Relaxed structures from a DFT study of O on N's site at the threading mixed (a+c) dislocation in AlN (P63mc)

They can include metastable forms and reference structures, such as a clean host or a free molecule. Learned potentials proposed many of the starting structures, and made any amorphous part.

The defect in the dipole's cell (Al336N335O, net moment 1 μB), relaxed in r2SCAN:
672
Lattice="18.421 -18.8895 1.8583 18.7425 18.8895 -2.6399 0 0 9.9566" pbc="T T T"
N 22.89 11.657 -1.551
N 16.706 11.739 -1.48
Al 27.499 7.251 -1.397
N 19.827 11.699 -1.433
N 15.288 14.495 -1.383
Al 25.941 9.859 -1.27
N 18.452 14.42 -1.258
N 21.544 14.378 -1.288
Al 24.448 7.207 -1.08
Al 13.5 9.936 -1.147
Al 26.098 4.575 -1.044
Al 15.116 7.201 -0.998
Al 22.878 9.872 -1.003
Al 24.457 12.523 -1.024
N 20.373 17.098 -0.982
N 17.291 17.152 -0.973
Al 18.267 7.213 -0.886
Al 21.377 7.202 -0.912
Al 16.657 9.917 -0.946
Al 19.789 9.895 -0.897
Al 15.137 12.648 -0.946
Al 27.901 2.025 -0.783
Al 16.842 4.515 -0.796
Al 19.97 4.519 -0.768
Al 23.054 4.52 -0.842
Al 18.295 12.6 -0.803
Al 21.401 12.57 -0.829
Al 34.452 1.006 -0.657
Al 24.849 1.85 -0.667
Al 31.307 1.396 -0.577
Al 18.687 1.821 -0.574
Al 21.775 1.82 -0.597
Al 16.939 15.334 -0.614
Al 20.054 15.284 -0.585
Al 29.577 -0.498 -0.515
Al 23.596 -0.879 -0.375
Al 26.666 -0.804 -0.384
N 31.912 4.772 -0.308
Al 18.888 18.011 -0.283
Al 25.464 -3.567 -0.097
Al 9.434 0.451 -0.069
Al 33.392 3.724 -0.088
N 30.39 -4.298 -0.01
N 7.09 4.412 -0.012
Al 28.654 -3.468 0.129
Al 6.54 0.775 0.054
Al 3.478 0.866 0.059
Al 27.194 -6.251 0.198
Al 13.181 -3.675 0.237
N 28.98 4.707 0.335
N 8.836 7.097 0.31
Al 5.422 3.535 0.389
N 10.373 4.267 0.485
N 27.448 7.269 0.485
N 10.41 9.913 0.468
Al 30.358 -6.138 0.557
N 8.711 -4.661 0.63
Al 8.615 3.43 0.605
Al 30.549 3.821 0.622
N 25.899 9.888 0.616
Al 11.767 -6.361 0.709
Al 7.194 6.205 0.706
N 11.968 7.112 0.659
N 7.17 -7.274 0.789
N 26.076 4.557 0.838
N 24.424 7.211 0.807
N 13.523 9.94 0.77
N 32.637 -1.621 0.925
Al 29.033 6.428 0.917
N 15.131 7.189 0.915
N 22.854 9.888 0.889
N 24.408 12.563 0.864
Al 10.256 -9.005 0.978
Al 10.266 -3.87 0.995
N 13.682 4.409 0.968
Al 10.363 6.12 1.048
N 18.276 7.206 1.018
N 21.374 7.2 0.984
Al 27.474 9.021 1.048
N 16.667 9.92 0.962
N 19.782 9.904 1.003
N 15.156 12.663 0.965
Al 32.221 -3.434 1.095
N 27.955 1.966 1.098
N 16.862 4.494 1.112
N 19.985 4.505 1.133
N 23.06 4.506 1.051
N 18.283 12.62 1.1
N 21.369 12.596 1.068
Al 8.74 -6.409 1.201
N 5.811 -4.575 1.162
N 34.512 1.03 1.246
N 24.879 1.823 1.228
Al 11.94 8.968 1.203
N 29.556 -0.552 1.343
N 31.509 1.236 1.319
N 12.502 1.61 1.334
N 15.611 1.763 1.319
N 18.71 1.801 1.328
N 21.799 1.802 1.303
Al 25.996 6.347 1.31
N 20.006 15.318 1.316
N 16.901 15.356 1.292
Al 27.664 3.763 1.397
Al 13.56 6.255 1.422
Al 24.413 8.985 1.371
Al 13.521 11.776 1.363
N 7.786 -1.967 1.498
N 20.534 -0.906 1.539
N 23.615 -0.901 1.525
N 26.672 -0.84 1.506
Al 12.165 3.438 1.546
Al 22.939 6.305 1.545
Al 15.08 9.018 1.461
Al 22.907 11.653 1.537
N 4.713 -1.837 1.601
N 11.32 -1.328 1.636
N 14.357 -0.993 1.639
N 17.447 -0.916 1.574
Al 34.253 -0.794 1.6
Al 24.635 3.633 1.641
Al 16.721 6.313 1.599
Al 19.848 6.311 1.635
Al 18.226 9.01 1.581
Al 21.336 8.989 1.552
Al 16.693 11.721 1.59
Al 19.826 11.687 1.646
N 18.841 18.05 1.616
N 22.314 -14.39 1.712
N 19.196 -14.338 1.725
Al 7.373 -3.748 1.726
N 22.355 -3.618 1.744
Al 15.328 3.582 1.721
Al 15.264 14.444 1.68
N 19.255 -3.61 1.762
N 25.488 -3.594 1.811
Al 31.309 -0.554 1.783
N 9.409 0.484 1.794
Al 18.46 3.614 1.779
Al 21.562 3.612 1.755
N 33.382 3.766 1.777
Al 18.432 14.393 1.816
Al 21.531 14.356 1.795
Al 18.815 -17.976 1.939
N 16.144 -14.26 1.882
N 20.931 -11.685 1.875
N 24.078 -11.738 1.936
N 22.553 -9.019 1.942
N 20.948 -6.314 1.884
N 24.073 -6.322 1.926
N 16.182 -3.628 1.869
N 6.55 0.816 1.944
Al 23.384 0.918 1.942
Al 26.495 1 1.866
Al 29.639 1.459 1.895
N 17.837 -11.637 1.973
N 19.436 -8.986 1.963
N 17.852 -6.299 1.967
Al 4.381 -3.646 1.975
N 28.673 -3.484 2.026
Al 14.13 0.836 2.014
N 3.5 0.895 1.958
Al 17.204 0.9 1.996
Al 20.291 0.908 1.98
Al 33.056 1.975 2.036
N 16.353 -8.961 2.133
N 25.698 -9.03 2.066
N 27.222 -6.266 2.108
N 13.155 -3.752 2.104
Al 17.27 17.121 2.098
Al 20.348 17.072 2.093
Al 20.72 -15.298 2.212
N 14.78 -11.571 2.242
N 14.785 -6.329 2.188
Al 19.027 -1.799 2.215
Al 22.112 -1.799 2.192
Al 25.203 -1.761 2.203
Al 28.292 -1.631 2.192
Al 11.169 0.523 2.181
Al 17.648 -15.255 2.293
Al 15.954 -1.819 2.288
Al 9.483 -1.49 2.336
Al 6.332 -1.02 2.277
Al 3.228 -0.926 2.33
N 5.445 3.571 2.297
Al 22.47 -12.619 2.427
Al 20.824 -4.504 2.385
Al 23.945 -4.498 2.41
Al 12.902 -1.963 2.398
N 30.404 3.645 2.445
Al 19.37 -12.579 2.452
Al 20.985 -9.901 2.516
N 13.273 -8.952 2.451
Al 19.412 -7.194 2.53
Al 22.513 -7.211 2.503
N 30.408 -6.141 2.48
Al 17.749 -4.498 2.46
N 8.629 3.434 2.495
Al 16.313 -12.524 2.638
Al 17.904 -9.871 2.621
Al 24.107 -9.932 2.563
Al 25.652 -7.198 2.611
N 11.716 -6.33 2.589
Al 27.121 -4.417 2.56
N 7.222 6.223 2.615
N 11.729 -11.562 2.673
Al 16.352 -7.189 2.697
Al 14.723 -4.541 2.658
Al 8.184 1.591 2.651
Al 5.099 1.741 2.655
Al 2.015 1.8 2.656
Al 27.248 -9.95 2.758
N 10.14 -3.652 2.767
Al 31.929 4.583 2.781
N 28.976 6.334 2.801
Al 14.848 -9.83 2.883
N 10.205 -8.978 2.86
Al 28.801 -7.125 2.872
N 27.431 8.977 2.932
Al 13.3 -7.191 3.013
N 32.166 -3.448 2.977
N 10.419 6.122 2.971
Al 13.303 -12.435 3.051
N 8.685 -6.354 3.081
Al 11.703 -4.543 3.103
Al 30.428 -4.307 3.075
Al 7.094 4.372 3.051
N 11.975 8.957 3.12
N 25.938 6.311 3.197
Al 11.791 -9.827 3.27
N 27.546 3.673 3.274
N 13.587 6.241 3.333
N 24.375 8.967 3.261
N 13.546 11.784 3.281
N 12.144 3.449 3.438
N 22.897 6.281 3.44
Al 8.807 7.084 3.37
N 15.097 9.016 3.372
N 21.316 8.984 3.448
N 22.89 11.658 3.427
Al 10.262 -7.234 3.452
N 34.214 -0.764 3.493
N 24.563 3.591 3.534
Al 29.145 4.571 3.489
N 16.716 6.3 3.505
N 19.823 6.294 3.535
N 18.224 9.01 3.484
Al 10.382 9.906 3.529
N 16.708 11.737 3.499
N 19.826 11.7 3.546
N 7.274 -3.662 3.592
N 15.306 3.562 3.628
Al 10.421 4.295 3.571
Al 27.502 7.224 3.576
N 15.3 14.487 3.595
Al 8.829 -4.619 3.748
N 31.295 -0.542 3.661
N 18.426 3.589 3.683
N 21.512 3.58 3.654
Al 11.95 7.122 3.72
Al 25.943 9.853 3.71
N 18.452 14.425 3.722
N 21.544 14.379 3.691
N 18.845 -17.947 3.841
N 23.327 0.877 3.843
N 26.415 0.94 3.769
N 29.49 1.275 3.762
Al 13.501 9.936 3.831
Al 7.217 -7.253 3.888
N 4.314 -3.6 3.868
N 14.103 0.801 3.91
N 17.167 0.866 3.895
N 20.245 0.873 3.881
N 33.018 2.048 3.915
Al 26.081 4.577 3.933
Al 24.445 7.207 3.899
Al 32.635 -1.662 3.971
Al 13.659 4.451 4.029
Al 15.116 7.201 3.981
Al 16.658 9.916 4.034
Al 22.878 9.873 3.975
Al 24.458 12.521 3.955
Al 15.141 12.643 4.037
N 20.368 17.101 3.996
N 17.277 17.166 4.005
N 20.739 -15.27 4.115
N 18.985 -1.833 4.115
N 22.072 -1.834 4.093
N 25.167 -1.807 4.107
N 28.247 -1.706 4.094
N 11.15 0.555 4.056
Al 23.047 4.52 4.136
Al 18.266 7.213 4.093
Al 21.375 7.202 4.066
Al 19.788 9.896 4.082
Al 21.401 12.571 4.15
N 17.66 -15.226 4.189
N 15.911 -1.859 4.184
N 9.424 -1.382 4.239
N 6.274 -0.965 4.181
N 3.172 -0.881 4.231
Al 31.345 1.301 4.244
Al 27.878 2.009 4.188
Al 16.841 4.514 4.183
Al 19.967 4.519 4.21
Al 18.295 12.603 4.175
N 19.369 -12.559 4.348
N 22.483 -12.595 4.33
Al 5.825 -4.596 4.26
N 20.794 -4.527 4.286
N 23.928 -4.522 4.318
N 12.881 -2.019 4.278
Al 34.461 0.984 4.336
Al 24.847 1.847 4.301
N 20.98 -9.893 4.416
N 19.386 -7.204 4.427
N 22.504 -7.219 4.407
N 17.705 -4.528 4.354
Al 29.584 -0.52 4.406
Al 12.502 1.675 4.404
Al 15.594 1.793 4.393
Al 18.687 1.82 4.404
Al 21.773 1.82 4.38
Al 16.939 15.339 4.366
Al 20.055 15.286 4.394
N 16.297 -12.51 4.524
N 17.881 -9.867 4.513
N 24.118 -9.926 4.471
N 25.662 -7.211 4.524
N 14.661 -4.58 4.542
N 27.12 -4.456 4.477
N 8.132 1.653 4.542
Al 17.361 -17.038 4.568
N 16.306 -7.207 4.586
Al 7.733 -2.041 4.597
Al 20.513 -0.889 4.616
Al 23.594 -0.88 4.603
Al 26.662 -0.807 4.589
N 1.967 1.841 4.557
N 5.056 1.787 4.555
N 27.276 -9.959 4.675
Al 4.682 -1.869 4.678
Al 11.289 -1.21 4.732
Al 14.342 -0.951 4.715
Al 17.43 -0.892 4.652
N 31.847 4.673 4.661
Al 18.883 18.011 4.699
Al 19.236 -14.371 4.808
Al 22.337 -14.418 4.786
N 14.803 -9.854 4.769
N 28.834 -7.142 4.79
Al 19.24 -3.594 4.84
Al 22.334 -3.6 4.817
N 13.249 -12.502 4.924
N 13.241 -7.227 4.898
Al 25.462 -3.569 4.88
Al 9.434 0.452 4.91
Al 33.399 3.721 4.862
Al 16.198 -14.309 4.972
Al 20.944 -11.698 4.953
Al 24.073 -11.75 5.005
Al 19.444 -8.986 5.045
Al 22.546 -9.017 5.016
Al 20.938 -6.303 4.961
Al 24.053 -6.308 4.998
N 11.618 -4.627 4.972
N 30.397 -4.292 4.973
Al 16.179 -3.604 4.955
Al 6.54 0.776 5.032
Al 3.479 0.865 5.038
N 7.09 4.412 4.967
Al 17.867 -11.656 5.058
Al 25.677 -9.03 5.133
Al 17.854 -6.29 5.051
Al 28.645 -3.468 5.096
N 11.742 -9.873 5.152
Al 16.373 -8.971 5.223
Al 27.192 -6.252 5.176
Al 13.179 -3.678 5.216
Al 14.822 -11.627 5.343
N 10.204 -7.274 5.332
Al 14.803 -6.314 5.284
N 8.836 7.097 5.288
Al 5.422 3.535 5.368
N 29.069 4.55 5.379
N 10.409 9.912 5.446
Al 13.313 -8.978 5.547
Al 30.357 -6.142 5.534
N 10.373 4.267 5.463
N 27.464 7.224 5.454
N 8.711 -4.665 5.609
Al 8.615 3.43 5.583
N 11.968 7.112 5.638
N 25.907 9.873 5.594
Al 11.767 -6.368 5.689
Al 7.194 6.204 5.684
N 13.523 9.94 5.748
Al 11.792 -11.624 5.777
N 7.17 -7.277 5.769
Al 30.647 3.687 5.768
N 26.071 4.549 5.816
N 24.43 7.205 5.787
N 24.411 12.557 5.842
N 32.635 -1.627 5.875
N 13.682 4.409 5.947
Al 29.048 6.355 5.863
N 15.131 7.19 5.893
N 16.665 9.924 5.941
N 22.856 9.886 5.868
N 15.15 12.672 5.946
Al 10.259 -9.017 5.96
Al 10.267 -3.876 5.975
Al 32.209 -3.474 6.033
N 23.056 4.506 6.03
Al 10.363 6.12 6.027
N 18.275 7.207 5.997
N 21.375 7.2 5.962
Al 27.484 8.991 6.018
N 19.782 9.905 5.982
N 21.37 12.596 6.046
N 5.811 -4.576 6.141
N 31.203 1.823 6.086
N 27.915 1.912 6.078
N 16.862 4.494 6.091
N 19.984 4.505 6.111
N 18.282 12.621 6.078
Al 8.741 -6.414 6.18
N 34.413 1.047 6.248
N 24.868 1.819 6.203
Al 11.94 8.967 6.181
N 29.591 -0.606 6.286
N 12.501 1.61 6.312
N 15.61 1.762 6.297
N 18.708 1.801 6.306
N 21.795 1.802 6.281
Al 26.001 6.338 6.292
Al 24.416 8.981 6.349
Al 13.518 11.776 6.343
N 20.005 15.319 6.295
N 16.895 15.362 6.27
Al 27.634 3.712 6.353
Al 13.56 6.255 6.401
Al 15.08 9.019 6.44
N 17.306 -16.999 6.473
N 7.785 -1.968 6.476
N 20.534 -0.907 6.518
N 23.616 -0.902 6.504
N 26.679 -0.847 6.49
Al 12.164 3.437 6.525
Al 22.94 6.305 6.523
Al 21.337 8.989 6.53
Al 22.909 11.651 6.515
N 4.711 -1.836 6.579
N 11.319 -1.329 6.615
N 14.357 -0.994 6.617
N 17.447 -0.917 6.553
Al 34.237 -0.795 6.591
Al 24.626 3.63 6.619
Al 16.721 6.313 6.577
Al 19.848 6.311 6.613
Al 18.225 9.012 6.559
Al 16.69 11.726 6.569
Al 19.825 11.688 6.624
N 18.843 18.051 6.596
N 22.314 -14.389 6.691
N 19.197 -14.338 6.705
Al 7.373 -3.75 6.704
N 19.254 -3.611 6.74
N 22.355 -3.619 6.722
Al 15.328 3.582 6.7
Al 21.56 3.612 6.733
Al 15.245 14.463 6.657
N 16.18 -3.63 6.848
N 25.488 -3.598 6.789
Al 31.266 -0.839 6.831
N 9.408 0.483 6.772
Al 29.507 1.215 6.812
Al 18.459 3.614 6.757
N 33.357 3.83 6.753
Al 18.428 14.394 6.794
Al 21.531 14.355 6.774
Al 18.818 -17.981 6.92
N 16.148 -14.262 6.859
N 20.931 -11.685 6.854
N 24.078 -11.738 6.914
N 17.836 -11.639 6.95
N 19.434 -8.987 6.941
N 22.553 -9.02 6.92
N 17.85 -6.302 6.945
N 20.947 -6.315 6.862
N 24.072 -6.323 6.904
N 6.547 0.816 6.922
N 3.491 0.896 6.937
Al 23.375 0.917 6.922
Al 26.455 0.985 6.863
N 25.697 -9.03 7.044
Al 4.381 -3.646 6.954
N 28.668 -3.486 6.994
Al 14.13 0.835 6.993
Al 17.203 0.9 6.974
Al 20.289 0.907 6.958
Al 32.945 2.05 7.001
N 16.348 -8.97 7.111
N 27.222 -6.268 7.086
N 13.154 -3.754 7.083
Al 17.276 17.123 7.082
Al 20.35 17.072 7.073
Al 20.72 -15.298 7.191
N 14.771 -11.597 7.224
N 14.782 -6.334 7.167
Al 19.027 -1.799 7.194
Al 22.112 -1.8 7.17
Al 25.2 -1.769 7.182
Al 28.274 -1.656 7.189
Al 11.168 0.523 7.159
Al 17.651 -15.257 7.267
Al 15.953 -1.82 7.266
Al 9.483 -1.491 7.314
Al 6.332 -1.02 7.256
Al 3.226 -0.926 7.309
N 5.443 3.57 7.275
Al 19.37 -12.579 7.429
Al 22.47 -12.618 7.406
N 13.268 -8.965 7.429
Al 17.748 -4.5 7.438
Al 20.824 -4.505 7.364
Al 23.943 -4.5 7.389
Al 12.901 -1.964 7.376
Al 20.985 -9.901 7.494
Al 24.106 -9.932 7.541
Al 19.411 -7.195 7.509
Al 22.512 -7.212 7.481
N 30.405 -6.145 7.455
Al 27.118 -4.423 7.54
N 8.628 3.434 7.472
O 30.486 3.997 7.53
Al 16.317 -12.528 7.617
N 11.727 -11.594 7.65
Al 17.903 -9.873 7.599
Al 25.651 -7.2 7.589
N 11.715 -6.336 7.567
Al 14.722 -4.544 7.636
Al 8.182 1.59 7.629
Al 5.096 1.74 7.633
Al 2.004 1.801 7.634
N 7.222 6.223 7.594
Al 27.247 -9.951 7.737
Al 16.35 -7.193 7.674
N 10.14 -3.657 7.746
N 28.974 6.394 7.744
N 10.208 -8.993 7.839
Al 32.048 4.75 7.821
Al 14.843 -9.844 7.856
Al 28.8 -7.128 7.851
N 32.138 -3.43 7.921
N 10.419 6.122 7.949
N 27.43 8.989 7.903
Al 13.294 -12.49 7.993
Al 13.298 -7.2 7.991
Al 7.093 4.372 8.029
N 8.687 -6.361 8.058
Al 11.702 -4.548 8.082
Al 30.424 -4.315 8.055
N 11.975 8.956 8.098
Al 11.792 -9.852 8.247
N 27.575 3.674 8.217
N 25.951 6.311 8.18
N 24.377 8.967 8.239
N 13.588 6.241 8.311
Al 8.807 7.084 8.348
N 13.544 11.783 8.259
Al 10.262 -7.245 8.429
N 12.145 3.449 8.417
N 22.901 6.281 8.417
N 15.097 9.016 8.351
N 21.317 8.983 8.426
N 34.223 -0.756 8.48
N 24.576 3.593 8.512
Al 10.421 4.295 8.55
Al 29.074 4.694 8.458
N 16.717 6.3 8.483
N 19.824 6.294 8.514
N 18.224 9.01 8.462
Al 10.382 9.906 8.508
N 7.275 -3.665 8.569
N 31.314 -0.497 8.611
N 15.306 3.562 8.606
N 21.517 3.581 8.633
Al 8.83 -4.624 8.726
N 29.476 1.248 8.676
N 18.427 3.59 8.661
Al 11.95 7.122 8.698
N 18.817 -17.945 8.823
N 4.315 -3.602 8.846
N 23.33 0.879 8.823
N 26.421 0.951 8.761
Al 7.221 -7.263 8.864
N 14.103 0.802 8.888
N 17.168 0.868 8.873
N 20.246 0.875 8.859
N 32.982 2.075 8.88
Al 32.654 -1.611 9.015
N 11.15 0.555 9.034
Al 13.66 4.451 9.008
N 20.734 -15.271 9.093
N 18.986 -1.831 9.093
N 22.074 -1.833 9.071
N 25.171 -1.805 9.082
N 28.259 -1.703 9.075
N 17.647 -15.224 9.164
Al 5.826 -4.6 9.237
N 15.913 -1.857 9.162
N 9.425 -1.383 9.217
N 6.275 -0.967 9.158
N 3.174 -0.882 9.209
N 19.37 -12.559 9.326
N 22.483 -12.596 9.309
N 17.708 -4.525 9.331
N 20.796 -4.526 9.264
N 23.93 -4.521 9.297
N 12.882 -2.016 9.255
N 20.981 -9.893 9.395
N 24.118 -9.926 9.449
N 19.388 -7.202 9.405
N 22.505 -7.218 9.385
Al 12.502 1.675 9.382
Al 15.595 1.794 9.371
Al 17.327 -17.033 9.548
N 16.304 -12.496 9.505
N 17.885 -9.862 9.491
N 25.662 -7.211 9.502
N 14.663 -4.575 9.519
N 27.123 -4.453 9.456
N 8.132 1.653 9.52
N 1.967 1.842 9.533
N 5.056 1.787 9.533
N 16.311 -7.197 9.563
Al 7.734 -2.044 9.575
Al 17.431 -0.891 9.63
Al 20.514 -0.887 9.595
N 27.276 -9.959 9.654
N 14.813 -9.824 9.74
Al 4.684 -1.87 9.656
Al 11.29 -1.209 9.71
Al 14.344 -0.949 9.693
Al 19.232 -14.371 9.786
Al 22.334 -14.419 9.764
N 28.834 -7.143 9.769
Al 19.242 -3.591 9.819
Al 22.336 -3.599 9.796
N 13.266 -12.422 9.871
Al 20.945 -11.698 9.932
N 13.244 -7.215 9.874
Al 20.94 -6.301 9.94
Al 16.181 -3.601 9.932
Al 16.207 -14.294 9.954
Al 24.073 -11.75 9.983
Al 17.874 -11.649 10.038
Al 19.447 -8.983 10.023
Al 22.548 -9.017 9.994
Al 17.858 -6.284 10.029
Al 24.055 -6.307 9.977
N 11.619 -4.622 9.95
N 11.746 -9.846 10.127
Al 25.677 -9.03 10.112
Al 16.382 -8.956 10.2
Al 14.842 -11.582 10.313
N 10.204 -7.265 10.309
Al 14.806 -6.308 10.26
Al 13.318 -8.962 10.523
Al 11.794 -11.584 10.75
N 17.304 -16.991 11.44
